Relaxed structures from a DFT study of O at the coincidence interface of Cu(111) with Al-terminated α-Al2O3(0001)

They can include metastable forms and reference structures, such as a clean host or a free molecule. Learned potentials proposed many of the starting structures, and made any amorphous part.

A slab (Al32Cu95O49), relaxed in r2SCAN with the first 29 atoms held:
176
Lattice="8.8491 2.1896 0 -6.3208 6.5688 0 0 0 36.88" pbc="T T F"
O 0.33 1.472 13.375
O -2.054 2.278 13.415
O 4.767 2.576 13.393
O 2.378 3.343 13.393
O -0.175 3.919 13.4
O -2.837 4.761 13.4
O 4.237 5.027 13.393
O -5.208 5.547 13.375
O 1.584 5.838 13.415
O -0.777 6.645 13.4
O -3.318 7.209 13.415
O 1.09 8.306 13.375
Al 1.89 1.812 13.943
Al 6.336 2.918 13.943
Al -1.263 5.108 13.944
Al 3.155 6.215 13.943
Cu -2.489 2.88 16.008
Cu 0.013 2.957 16.011
Cu -3.764 5.079 16.011
Cu 1.28 5.161 16.008
Cu -2.579 7.284 16.008
Cu -0.038 7.289 16.011
Cu 1.235 0.764 16.216
Cu 2.517 2.939 16.158
Cu 5.047 2.898 16.158
Cu 7.571 2.875 16.216
Cu 3.818 5.109 16.158
Cu 2.575 7.307 16.216
Cu -1.263 5.108 16.338
Al -3.159 3.283 6.5
Al 1.266 4.379 6.5
Al -6.319 6.568 6.5
Al -1.895 7.663 6.5
O -1.109 1.205 6.765
O 3.316 2.299 6.766
O 0.777 2.815 6.766
O -1.56 3.643 6.767
O 5.201 3.91 6.766
O -4.268 4.489 6.766
O 2.864 4.737 6.766
O 0.155 5.583 6.767
O -2.383 6.099 6.767
O -4.72 6.927 6.765
O 2.041 7.194 6.765
O -0.297 8.021 6.766
Al 1.898 1.824 7.717
Al 6.322 2.919 7.717
Al -1.263 5.108 7.72
Al 3.162 6.203 7.717
Al -0.631 2.554 7.954
Al 3.794 3.649 7.954
Al -3.791 5.838 7.954
Al 0.633 6.933 7.954
O 2.886 0.793 8.974
O 0.511 1.485 8.971
O 7.309 1.888 8.971
O 4.935 2.58 8.974
O 2.298 3.195 8.974
O -0.276 4.077 8.975
O 6.721 4.29 8.974
O -2.649 4.77 8.975
O 4.149 5.171 8.974
O 1.775 5.863 8.973
O -0.863 6.478 8.975
O 3.561 7.573 8.971
Al -3.159 3.284 9.878
Al 1.265 4.378 9.878
Al -6.319 6.568 9.872
Al -1.894 7.663 9.878
Al 1.899 1.825 10.303
Al 6.32 2.919 10.303
Al -1.263 5.108 10.305
Al 3.163 6.201 10.303
O -0.982 1.035 11.193
O 3.445 2.126 11.203
O 0.86 3.013 11.195
O -1.775 3.619 11.204
O 5.287 4.108 11.203
O -4.139 4.317 11.195
O 2.65 4.712 11.203
O 0.284 5.409 11.204
O -2.297 6.297 11.204
O -4.931 6.902 11.193
O 2.124 7.388 11.194
O -0.51 7.995 11.196
Al -0.633 2.554 12.204
Al 3.794 3.649 12.213
Al -3.79 5.84 12.204
Al 0.635 6.931 12.204
Al -6.319 6.568 12.437
Al 4.433 1.099 12.451
Al 1.267 4.37 12.451
Al 5.683 5.476 12.451
Cu -1.252 2.21 18.142
Cu -3.776 6.536 18.143
Cu 1.234 6.56 18.143
Cu 1.247 2.2 18.185
Cu 3.776 2.176 18.155
Cu 6.315 2.16 18.186
Cu -2.559 4.335 18.183
Cu 0.047 4.365 18.184
Cu 2.532 4.389 18.16
Cu 5.07 4.36 18.161
Cu -1.282 6.606 18.187
Cu 3.815 6.568 18.184
Cu 2.528 8.751 18.232
Cu 2.52 1.435 20.213
Cu -0.008 1.451 20.243
Cu 5.043 1.455 20.244
Cu -1.264 3.638 20.224
Cu 1.271 3.633 20.242
Cu 3.789 3.631 20.22
Cu 6.327 3.633 20.218
Cu -5.053 5.819 20.244
Cu -2.531 5.816 20.225
Cu -0.011 5.824 20.225
Cu 2.52 5.831 20.215
Cu 5.046 5.811 20.24
Cu 1.255 8.007 20.244
Cu 1.256 0.71 22.295
Cu -2.536 2.899 22.29
Cu -0.011 2.902 22.297
Cu 2.521 2.894 22.292
Cu 5.05 2.905 22.296
Cu 7.575 2.9 22.306
Cu -3.797 5.084 22.298
Cu -1.274 5.088 22.303
Cu 1.252 5.092 22.288
Cu 3.779 5.083 22.289
Cu -2.541 7.274 22.292
Cu -0.016 7.278 22.294
Cu 2.519 7.276 22.299
Cu 3.78 2.166 24.349
Cu -1.281 2.17 24.367
Cu 1.246 2.164 24.36
Cu 6.306 2.165 24.365
Cu -2.543 4.348 24.372
Cu -0.015 4.353 24.362
Cu 2.509 4.352 24.351
Cu 5.041 4.358 24.364
Cu -3.809 6.537 24.36
Cu -1.282 6.543 24.365
Cu 1.244 6.546 24.353
Cu 3.78 6.536 24.35
Cu 2.518 8.732 24.36
Cu -0.028 1.416 26.422
Cu 2.512 1.422 26.403
Cu 5.043 1.426 26.419
Cu -1.277 3.617 26.44
Cu 1.242 3.612 26.418
Cu 3.766 3.616 26.416
Cu 6.301 3.62 26.424
Cu -5.075 5.791 26.415
Cu -2.549 5.795 26.422
Cu -0.013 5.806 26.423
Cu 2.504 5.805 26.4
Cu 5.029 5.812 26.441
Cu 1.249 7.994 26.421
Cu -2.531 7.227 28.439
Cu 1.205 0.673 28.464
Cu -2.545 2.899 28.478
Cu -0.037 2.858 28.487
Cu 2.469 2.869 28.452
Cu 5.053 2.91 28.459
Cu 7.545 2.872 28.501
Cu 1.229 5.048 28.47
Cu -3.821 5.096 28.525
Cu -1.277 5.066 28.489
Cu 3.794 5.089 28.48
Cu 0.022 7.235 28.511
Cu 2.509 7.285 28.46
Cu 2.496 5.806 30.335
Cu 2.496 1.339 30.363
Cu 5.062 1.463 30.37
Cu 3.628 3.673 30.463
O 3.748 2.136 31.498

A slab (Al32Cu95O48), relaxed in r2SCAN with the first 29 atoms held:
175
Lattice="8.8491 2.1896 0 -6.3208 6.5688 0 0 0 36.88" pbc="T T F"
O 0.33 1.472 13.375
O -2.054 2.278 13.415
O 4.767 2.576 13.393
O 2.378 3.343 13.393
O -0.175 3.919 13.4
O -2.837 4.761 13.4
O 4.237 5.027 13.393
O -5.208 5.547 13.375
O 1.584 5.838 13.415
O -0.777 6.645 13.4
O -3.318 7.209 13.415
O 1.09 8.306 13.375
Al 1.89 1.812 13.943
Al 6.336 2.918 13.943
Al -1.263 5.108 13.944
Al 3.155 6.215 13.943
Cu -2.489 2.88 16.008
Cu 0.013 2.957 16.011
Cu -3.764 5.079 16.011
Cu 1.28 5.161 16.008
Cu -2.579 7.284 16.008
Cu -0.038 7.289 16.011
Cu 1.235 0.764 16.216
Cu 2.517 2.939 16.158
Cu 5.047 2.898 16.158
Cu 7.571 2.875 16.216
Cu 3.818 5.109 16.158
Cu 2.575 7.307 16.216
Cu -1.263 5.108 16.338
Al -3.159 3.283 6.5
Al 1.266 4.379 6.5
Al -6.319 6.568 6.5
Al -1.895 7.663 6.5
O -1.109 1.205 6.766
O 3.316 2.299 6.766
O 0.777 2.815 6.766
O -1.56 3.643 6.767
O 5.201 3.91 6.766
O -4.268 4.489 6.766
O 2.864 4.737 6.766
O 0.155 5.583 6.767
O -2.383 6.099 6.767
O -4.72 6.927 6.766
O 2.041 7.194 6.766
O -0.297 8.021 6.766
Al 1.898 1.824 7.718
Al 6.322 2.919 7.718
Al -1.263 5.108 7.72
Al 3.162 6.203 7.718
Al -0.631 2.554 7.954
Al 3.794 3.649 7.954
Al -3.791 5.838 7.954
Al 0.633 6.933 7.954
O 2.886 0.793 8.974
O 0.511 1.485 8.972
O 7.309 1.888 8.972
O 4.935 2.58 8.975
O 2.298 3.195 8.975
O -0.276 4.077 8.976
O 6.721 4.29 8.974
O -2.649 4.77 8.976
O 4.149 5.171 8.975
O 1.775 5.863 8.974
O -0.863 6.478 8.976
O 3.561 7.573 8.972
Al -3.159 3.284 9.879
Al 1.265 4.378 9.879
Al -6.319 6.568 9.873
Al -1.894 7.663 9.879
Al 1.899 1.825 10.303
Al 6.32 2.919 10.303
Al -1.263 5.108 10.305
Al 3.163 6.201 10.303
O -0.982 1.035 11.194
O 3.445 2.126 11.203
O 0.86 3.013 11.196
O -1.775 3.619 11.204
O 5.287 4.108 11.203
O -4.139 4.317 11.196
O 2.65 4.712 11.203
O 0.284 5.409 11.204
O -2.296 6.297 11.204
O -4.931 6.902 11.194
O 2.124 7.388 11.194
O -0.51 7.995 11.196
Al -0.633 2.554 12.204
Al 3.794 3.649 12.213
Al -3.79 5.84 12.204
Al 0.634 6.931 12.204
Al -6.319 6.568 12.437
Al 4.432 1.099 12.451
Al 1.267 4.37 12.451
Al 5.682 5.476 12.451
Cu -1.251 2.211 18.143
Cu -3.776 6.538 18.141
Cu 1.234 6.562 18.144
Cu 1.246 2.202 18.185
Cu 3.776 2.177 18.157
Cu 6.314 2.162 18.185
Cu -2.558 4.336 18.184
Cu 0.046 4.367 18.185
Cu 2.531 4.391 18.159
Cu 5.069 4.362 18.161
Cu -1.281 6.608 18.187
Cu 3.815 6.57 18.185
Cu 2.528 8.754 18.234
Cu 2.52 1.438 20.213
Cu -0.007 1.455 20.246
Cu 5.044 1.459 20.243
Cu -1.264 3.641 20.227
Cu 1.272 3.638 20.241
Cu 3.789 3.636 20.22
Cu 6.327 3.637 20.217
Cu -5.051 5.824 20.245
Cu -2.531 5.82 20.223
Cu -0.011 5.828 20.226
Cu 2.52 5.834 20.216
Cu 5.047 5.815 20.242
Cu 1.254 8.012 20.244
Cu 1.256 0.715 22.301
Cu -2.535 2.903 22.293
Cu -0.008 2.909 22.299
Cu 2.521 2.899 22.288
Cu 5.05 2.91 22.294
Cu 7.575 2.905 22.306
Cu -3.795 5.09 22.299
Cu -1.275 5.093 22.302
Cu 1.253 5.098 22.289
Cu 3.779 5.09 22.291
Cu -2.541 7.279 22.29
Cu -0.016 7.283 22.297
Cu 2.519 7.283 22.298
Cu 3.78 2.171 24.345
Cu 2.511 4.358 24.348
Cu -1.275 2.176 24.367
Cu 1.249 2.172 24.363
Cu 6.306 2.172 24.364
Cu -2.541 4.357 24.373
Cu -0.015 4.364 24.363
Cu 5.043 4.363 24.361
Cu -3.809 6.545 24.363
Cu -1.284 6.55 24.364
Cu 3.781 6.548 24.354
Cu 1.245 6.555 24.357
Cu 2.516 8.738 24.367
Cu -0.017 1.427 26.429
Cu 2.516 1.433 26.406
Cu 5.038 1.434 26.418
Cu -1.275 3.626 26.439
Cu 1.242 3.627 26.414
Cu 3.77 3.62 26.41
Cu 6.308 3.628 26.417
Cu -5.076 5.804 26.43
Cu -2.551 5.808 26.427
Cu -0.021 5.821 26.425
Cu 2.506 5.814 26.399
Cu 5.037 5.817 26.429
Cu 1.245 8.002 26.433
Cu 2.461 2.903 28.442
Cu 5.082 2.915 28.447
Cu 1.218 0.687 28.482
Cu -2.537 2.902 28.481
Cu -0.033 2.876 28.49
Cu 7.566 2.886 28.496
Cu -3.819 5.088 28.517
Cu -1.285 5.072 28.489
Cu 1.212 5.074 28.461
Cu 3.803 5.103 28.451
Cu -2.542 7.224 28.457
Cu 0.012 7.251 28.52
Cu 2.507 7.285 28.488
Cu 2.514 5.724 30.334
Cu 2.55 1.467 30.355
Cu 4.979 1.504 30.364
Cu 3.726 3.613 30.377

A slab (Al32Cu95O49), relaxed in r2SCAN with the first 29 atoms held:
176
Lattice="8.8491 2.1896 0 -6.3208 6.5688 0 0 0 36.88" pbc="T T F"
O 0.33 1.472 13.375
O -2.054 2.278 13.415
O 4.767 2.576 13.393
O 2.378 3.343 13.393
O -0.175 3.919 13.4
O -2.837 4.761 13.4
O 4.237 5.027 13.393
O -5.208 5.547 13.375
O 1.584 5.838 13.415
O -0.777 6.645 13.4
O -3.318 7.209 13.415
O 1.09 8.306 13.375
Al 1.89 1.812 13.943
Al 6.336 2.918 13.943
Al -1.263 5.108 13.944
Al 3.155 6.215 13.943
Cu -2.489 2.88 16.008
Cu 0.013 2.957 16.011
Cu -3.764 5.079 16.011
Cu 1.28 5.161 16.008
Cu -2.579 7.284 16.008
Cu -0.038 7.289 16.011
Cu 1.235 0.764 16.216
Cu 2.517 2.939 16.158
Cu 5.047 2.898 16.158
Cu 7.571 2.875 16.216
Cu 3.818 5.109 16.158
Cu 2.575 7.307 16.216
Cu -1.263 5.108 16.338
Al -3.159 3.283 6.5
Al 1.266 4.379 6.5
Al -6.319 6.568 6.5
Al -1.895 7.663 6.5
O -1.109 1.205 6.766
O 3.316 2.299 6.766
O 0.777 2.815 6.767
O -1.56 3.643 6.768
O 5.201 3.909 6.766
O -4.268 4.488 6.767
O 2.864 4.737 6.766
O 0.156 5.583 6.768
O -2.383 6.099 6.768
O -4.72 6.927 6.766
O 2.041 7.194 6.766
O -0.297 8.021 6.766
Al 1.898 1.824 7.718
Al 6.322 2.919 7.718
Al -1.263 5.108 7.72
Al 3.162 6.203 7.718
Al -0.631 2.554 7.954
Al 3.794 3.649 7.954
Al -3.791 5.838 7.954
Al 0.633 6.933 7.954
O 2.886 0.793 8.974
O 0.512 1.485 8.972
O 7.309 1.888 8.972
O 4.935 2.58 8.975
O 2.298 3.195 8.975
O -0.276 4.077 8.976
O 6.721 4.29 8.974
O -2.649 4.77 8.976
O 4.149 5.171 8.975
O 1.775 5.863 8.974
O -0.863 6.478 8.976
O 3.561 7.573 8.972
Al -3.159 3.284 9.879
Al 1.265 4.378 9.879
Al -6.319 6.568 9.873
Al -1.894 7.663 9.879
Al 1.899 1.825 10.303
Al 6.32 2.919 10.303
Al -1.263 5.108 10.306
Al 3.163 6.201 10.303
O -0.982 1.035 11.194
O 3.445 2.126 11.204
O 0.86 3.013 11.196
O -1.775 3.618 11.204
O 5.287 4.108 11.203
O -4.139 4.317 11.196
O 2.65 4.712 11.203
O 0.284 5.409 11.204
O -2.297 6.297 11.204
O -4.931 6.902 11.194
O 2.124 7.388 11.194
O -0.51 7.995 11.196
Al -0.633 2.554 12.204
Al 3.794 3.649 12.213
Al -3.79 5.84 12.204
Al 0.634 6.931 12.204
Al -6.319 6.568 12.437
Al 4.433 1.099 12.451
Al 1.266 4.37 12.451
Al 5.683 5.476 12.451
Cu -1.246 2.215 18.145
Cu -3.772 6.541 18.142
Cu 1.237 6.563 18.142
Cu 1.251 2.204 18.184
Cu 3.78 2.182 18.158
Cu 6.316 2.165 18.182
Cu -2.555 4.341 18.186
Cu 0.05 4.369 18.187
Cu 2.533 4.394 18.157
Cu 5.073 4.367 18.158
Cu -6.318 6.566 18.233
Cu -1.278 6.611 18.186
Cu 3.818 6.573 18.187
Cu 2.528 1.442 20.213
Cu 0.005 1.461 20.243
Cu 5.051 1.466 20.241
Cu -1.257 3.648 20.231
Cu 1.28 3.64 20.244
Cu 3.794 3.644 20.216
Cu 6.333 3.643 20.212
Cu -5.045 5.83 20.245
Cu -2.521 5.825 20.229
Cu -0.007 5.833 20.225
Cu 2.524 5.839 20.212
Cu 5.054 5.821 20.244
Cu 1.258 8.014 20.238
Cu 1.273 0.724 22.303
Cu -2.523 2.913 22.295
Cu 0.004 2.915 22.303
Cu 2.536 2.903 22.29
Cu 5.053 2.925 22.287
Cu 7.588 2.914 22.287
Cu -3.781 5.101 22.3
Cu -1.262 5.101 22.318
Cu 1.26 5.103 22.285
Cu 3.787 5.103 22.288
Cu -2.525 7.292 22.293
Cu -0.01 7.287 22.294
Cu 2.527 7.29 22.29
Cu 6.307 2.188 24.324
Cu 2.524 4.363 24.338
Cu 1.251 6.556 24.341
Cu 3.799 6.562 24.346
Cu 2.535 8.749 24.345
Cu -1.259 2.177 24.365
Cu 1.27 2.182 24.368
Cu 3.8 2.186 24.365
Cu -2.529 4.364 24.389
Cu 0.005 4.37 24.379
Cu 5.052 4.385 24.357
Cu -3.776 6.559 24.366
Cu -1.276 6.556 24.391
Cu 1.216 8.036 26.348
Cu 0.022 1.43 26.42
Cu 2.551 1.448 26.415
Cu 5.064 1.433 26.445
Cu -1.253 3.625 26.434
Cu 1.28 3.637 26.436
Cu 3.791 3.65 26.423
Cu 6.312 3.638 26.394
Cu -5.014 5.829 26.399
Cu -0.008 5.84 26.444
Cu 2.516 5.823 26.367
Cu -2.549 5.787 26.494
Cu 5.046 5.831 26.47
Cu 2.496 7.409 28.255
Cu 5.087 2.899 28.43
Cu 3.692 5.1 28.45
Cu 1.313 0.725 28.483
Cu -2.467 2.873 28.468
Cu 0.032 2.9 28.473
Cu 2.53 2.876 28.502
Cu 7.635 2.935 28.45
Cu -1.264 5.063 28.495
Cu 1.225 5.078 28.479
Cu -2.53 7.206 28.481
Cu 0.055 7.228 28.64
Cu -3.818 5.032 28.748
O 4.118 6.039 30.212
Cu 2.233 6.438 30.283
Cu 3.958 2.116 30.353
Cu 6.386 2.329 30.401
Cu 4.972 4.353 30.423

A slab (Al32Cu95O49), relaxed in r2SCAN with the first 29 atoms held:
176
Lattice="8.8491 2.1896 0 -6.3208 6.5688 0 0 0 36.88" pbc="T T F"
O 0.33 1.472 13.375
O -2.054 2.278 13.415
O 4.767 2.576 13.393
O 2.378 3.343 13.393
O -0.175 3.919 13.4
O -2.837 4.761 13.4
O 4.237 5.027 13.393
O -5.208 5.547 13.375
O 1.584 5.838 13.415
O -0.777 6.645 13.4
O -3.318 7.209 13.415
O 1.09 8.306 13.375
Al 1.89 1.812 13.943
Al 6.336 2.918 13.943
Al -1.263 5.108 13.944
Al 3.155 6.215 13.943
Cu -2.489 2.88 16.008
Cu 0.013 2.957 16.011
Cu -3.764 5.079 16.011
Cu 1.28 5.161 16.008
Cu -2.579 7.284 16.008
Cu -0.038 7.289 16.011
Cu 1.235 0.764 16.216
Cu 2.517 2.939 16.158
Cu 5.047 2.898 16.158
Cu 7.571 2.875 16.216
Cu 3.818 5.109 16.158
Cu 2.575 7.307 16.216
Cu -1.263 5.108 16.338
O 2.528 8.754 4.296
Al 2.529 8.756 6.031
Al 4.42 1.098 6.431
Al 1.272 4.382 6.431
Al 5.69 5.465 6.431
O -1.042 1.144 6.827
O 3.305 2.29 6.759
O 0.78 2.833 6.774
O -1.564 3.627 6.761
O 5.215 3.904 6.759
O -4.254 4.477 6.774
O 2.863 4.751 6.76
O 0.17 5.588 6.761
O -2.395 6.11 6.76
O -4.807 6.899 6.827
O 2.06 7.281 6.828
O -0.313 8.014 6.774
Al 1.879 1.81 7.709
Al 6.343 2.909 7.709
Al -1.263 5.108 7.705
Al 3.16 6.225 7.709
Al -0.623 2.535 7.947
Al 3.794 3.648 7.945
Al -3.811 5.841 7.947
Al 0.645 6.949 7.947
O 2.883 0.791 8.979
O 0.519 1.502 9.004
O 7.29 1.885 9.005
O 4.933 2.586 8.975
O 2.304 3.193 8.975
O -0.282 4.075 8.974
O 6.725 4.288 8.979
O -2.648 4.775 8.974
O 4.145 5.167 8.975
O 1.775 5.867 8.98
O -0.858 6.474 8.974
O 3.573 7.558 9.005
Al -6.319 6.568 9.847
Al -3.16 3.285 9.86
Al 1.265 4.377 9.86
Al -1.893 7.663 9.859
Al 1.899 1.826 10.296
Al 6.32 2.919 10.296
Al -1.263 5.108 10.291
Al 3.163 6.2 10.296
O -0.984 1.035 11.202
O 3.443 2.126 11.208
O 0.864 3.015 11.202
O -1.775 3.621 11.207
O 5.288 4.106 11.208
O -4.139 4.313 11.202
O 2.65 4.714 11.208
O 0.281 5.409 11.207
O -2.295 6.295 11.206
O -4.93 6.904 11.202
O 2.126 7.386 11.202
O -0.513 7.996 11.202
Al -0.632 2.554 12.191
Al 3.794 3.649 12.201
Al -3.79 5.839 12.191
Al 0.634 6.932 12.191
Al 4.431 1.099 12.441
Al 1.266 4.372 12.441
Al 5.684 5.476 12.441
Al -6.319 6.568 12.425
Cu -1.25 2.212 18.142
Cu -3.774 6.538 18.14
Cu 1.235 6.562 18.142
Cu 1.248 2.201 18.184
Cu 3.777 2.178 18.158
Cu 6.316 2.162 18.184
Cu -2.558 4.337 18.184
Cu 0.048 4.367 18.184
Cu 2.533 4.392 18.159
Cu 5.071 4.362 18.159
Cu -1.279 6.608 18.186
Cu 3.816 6.57 18.184
Cu 2.529 8.754 18.235
Cu 2.523 1.438 20.214
Cu -0.003 1.456 20.247
Cu 5.047 1.458 20.243
Cu -1.261 3.642 20.224
Cu 1.276 3.638 20.241
Cu 3.792 3.636 20.222
Cu 6.33 3.637 20.216
Cu -5.049 5.823 20.245
Cu -2.528 5.821 20.224
Cu -0.007 5.827 20.226
Cu 2.521 5.835 20.215
Cu 5.05 5.815 20.241
Cu 1.257 8.01 20.245
Cu 1.26 0.714 22.303
Cu -2.529 2.902 22.292
Cu -0.004 2.911 22.296
Cu 2.527 2.898 22.292
Cu 5.054 2.909 22.293
Cu 7.579 2.905 22.304
Cu -3.792 5.09 22.297
Cu -1.27 5.093 22.303
Cu 1.258 5.098 22.293
Cu 3.782 5.094 22.291
Cu -2.538 7.279 22.292
Cu -0.011 7.28 22.297
Cu 2.523 7.282 22.303
Cu -1.266 2.173 24.364
Cu 1.253 2.174 24.359
Cu 3.788 2.17 24.352
Cu 6.311 2.167 24.36
Cu -2.535 4.357 24.367
Cu -0.007 4.364 24.367
Cu 2.517 4.358 24.353
Cu 5.046 4.365 24.353
Cu -3.804 6.543 24.365
Cu -1.278 6.55 24.367
Cu 1.251 6.556 24.366
Cu 3.788 6.551 24.36
Cu 2.519 8.74 24.37
Cu -0.007 1.432 26.439
Cu 2.518 1.434 26.401
Cu 5.049 1.429 26.426
Cu -1.268 3.619 26.429
Cu 1.248 3.621 26.426
Cu 3.782 3.623 26.413
Cu 6.309 3.622 26.402
Cu -5.072 5.81 26.439
Cu -2.546 5.807 26.427
Cu -0.012 5.821 26.427
Cu 2.518 5.812 26.402
Cu 5.048 5.817 26.427
Cu 1.254 8.006 26.44
Cu 1.241 0.693 28.497
Cu 5.053 2.845 28.45
Cu -2.523 2.92 28.466
Cu -0.03 2.879 28.519
Cu 2.476 2.906 28.452
Cu 7.587 2.882 28.498
Cu -3.803 5.101 28.516
Cu -1.276 5.079 28.467
Cu 1.217 5.078 28.462
Cu 3.817 5.106 28.451
Cu -2.522 7.239 28.464
Cu 0.009 7.258 28.517
Cu 2.517 7.281 28.5
Cu 2.599 1.492 30.339
Cu 6.216 3.657 30.339
Cu 2.524 5.697 30.338
Cu 3.784 3.616 30.381
